Relaxed structures from a DFT study of a free-standing 0.85 nm thick (110) film of IrAl (Pm-3m); 4 atomic layers

They can include metastable forms, forms that only their symmetry keeps from distorting, and reference structures, such as a clean host or a free molecule. Many lattices were held, and may come from another functional.

A film (4 Al and 4 Ir atoms), relaxed in PBEsol:
8
Lattice="2.994 0 0 0 4.2341 0 0 0 21.4" pbc="T T F"
Al 1.497 0 7.428
Ir 0 2.117 7.624
Al 1.497 2.117 9.624
Ir 0 0 9.685
Ir 0 2.117 11.715
Al 1.497 0 11.776
Ir 0 0 13.776
Al 1.497 2.117 13.972

A film (4 Al and 4 Ir atoms), relaxed in r2SCAN:
8
Lattice="2.994 0 0 0 4.2341 0 0 0 21.4" pbc="T T F"
Al 1.497 0 7.435
Ir 0 2.117 7.613
Al 1.497 2.117 9.615
Ir 0 0 9.685
Ir 0 2.117 11.715
Al 1.497 0 11.785
Ir 0 0 13.787
Al 1.497 2.117 13.965
